Relaxed crystal structures

Na3NbO4 (C2/m), relaxed in HSE06:
{"group": "C2/m", "cell": {"a": 11.101, "b": 12.991, "c": 5.745, "beta": 109.41}, "sites": [["Na", "2a", 0, 0, 0], ["Na", "2b", 0, 0.5, 0], ["Na", "4f", 0.25, 0.25, 0.5], ["Na", "4g", 0, 0.2407, 0], ["Na", "4h", 0, 0.1241, 0.5], ["Na", "8j", 0.2448, 0.3743, 0.0199], ["Nb", "4h", 0, 0.367, 0.5], ["Nb", "4i", 0.2396, 0, 0.4688], ["O", "4i", 0.1568, 0, 0.7042], ["O", "4i", 0.3878, 0, 0.3034], ["O", "8j", 0.1024, 0.2728, 0.7251], ["O", "8j", 0.1201, 0.3889, 0.3132], ["O", "8j", 0.1467, 0.1071, 0.2686]]}

SrCa2O3 (P-3m1), relaxed in HSE06:
{"group": "P-3m1", "cell": {"a": 3.475, "c": 8.534}, "sites": [["Sr", "1a", 0, 0, 0], ["Ca", "2d", "1/3", "2/3", 0.3397], ["O", "1b", 0, 0, 0.5], ["O", "2d", "1/3", "2/3", 0.8205]]}
